Relaxed crystal structures

CaPb2I6 (P-31m), relaxed in r2SCAN+rVV10:
{"group": "P-31m", "cell": {"a": 7.876, "c": 6.999}, "sites": [["Ca", "1a", 0, 0, 0], ["Pb", "2c", "1/3", "2/3", 0], ["I", "6k", 0.3238, 0, 0.2613]]}

BaCaO2 (R-3m), relaxed in r2SCAN+rVV10:
{"group": "R-3m", "cell": {"a": 3.616, "c": 18.101}, "sites": [["Ba", "3a", 0, 0, 0], ["Ca", "3b", 0, 0, 0.5], ["O", "6c", 0, 0, 0.2398]]}

Ca2SnI6 (R-3), relaxed in r2SCAN+rVV10:
{"group": "R-3", "cell": {"a": 7.774, "c": 20.877}, "sites": [["Sn", "3a", 0, 0, 0], ["Ca", "6c", 0, 0, 0.3334], ["I", "18f", 0.3386, 0.0002, 0.0855]]}

CaI2 (P-3m1), relaxed in r2SCAN:
{"group": "P-3m1", "cell": {"a": 4.518, "c": 7.25}, "sites": [["Ca", "1a", 0, 0, 0], ["I", "2d", "1/3", "2/3", 0.2431]]}

Ba4CaO5 (I4), relaxed in r2SCAN+rVV10:
{"group": "I4", "cell": {"a": 8.46, "c": 5.47}, "sites": [["Ca", "2a", 0, 0, 0.03], ["O", "2a", 0, 0, 0.455], ["O", "8c", 0.2757, 0.0912, 0.9995], ["Ba", "8c", 0.2037, 0.3972, 0.0099]]}

Ba2CaO2I2 (I4/mmm), relaxed in r2SCAN+rVV10:
{"group": "I4/mmm", "cell": {"a": 4.561, "c": 18.027}, "sites": [["Ca", "2a", 0, 0, 0], ["O", "4c", 0, 0.5, 0], ["Ba", "4e", 0, 0, 0.4061], ["I", "4e", 0, 0, 0.1799]]}

BaCaO2 (P4/mmm), relaxed in r2SCAN:
{"group": "P4/mmm", "cell": {"a": 3.714, "c": 5.233}, "sites": [["Ba", "1a", 0, 0, 0], ["Ca", "1d", 0.5, 0.5, 0.5], ["O", "1c", 0.5, 0.5, 0], ["O", "1b", 0, 0, 0.5]]}

Ca2GeI6 (R-3), relaxed in r2SCAN+rVV10:
{"group": "R-3", "cell": {"a": 7.616, "c": 20.789}, "sites": [["Ca", "6c", 0, 0, 0.3326], ["Ge", "3a", 0, 0, 0], ["I", "18f", 0.0019, 0.3236, 0.0844]]}

Ca2SiI6 (R-3), relaxed in r2SCAN+rVV10:
{"group": "R-3", "cell": {"a": 7.587, "c": 20.701}, "sites": [["Ca", "6c", 0, 0, 0.3323], ["Si", "3a", 0, 0, 0], ["I", "18f", 0.0025, 0.3196, 0.0839]]}
